Relaxed structures from a DFT study of the gas-phase oxidative addition Ru(CO)4 + HI → RuHI(CO)4

They can include metastable forms and fragments. Learned potentials proposed many of the starting structures.

A free molecule (4 C, 1 H, 1 I, 4 O and 1 Ru atoms, singlet), relaxed in ωB97X-D3(BJ):
11
pbc="F F F"
Ru 0.023 0.085 0.151
C 0.606 1.097 -1.351
O 0.963 1.724 -2.233
C -0.6 -1.566 -0.823
O -0.958 -2.507 -1.339
C 1.813 -0.577 0.586
O 2.845 -0.923 0.895
C -1.727 0.958 0.244
O -2.719 1.491 0.356
H 0.475 1.333 1.07
I -0.721 -1.115 2.446

The reactants' complex (4 C, 1 H, 1 I, 4 O and 1 Ru atoms, singlet), relaxed in ωB97X-D3(BJ):
11
pbc="F F F"
Ru 0.06 -0.014 0.147
C 0.913 0.163 1.851
O 1.387 0.164 2.894
C 1.705 -0.733 -0.605
O 2.668 -1.14 -1.056
C -0.891 -1.577 -0.43
O -1.432 -2.558 -0.669
C -1.584 0.717 0.888
O -2.546 1.158 1.309
I 0.255 2.118 -1.491
H -0.535 1.703 -2.839
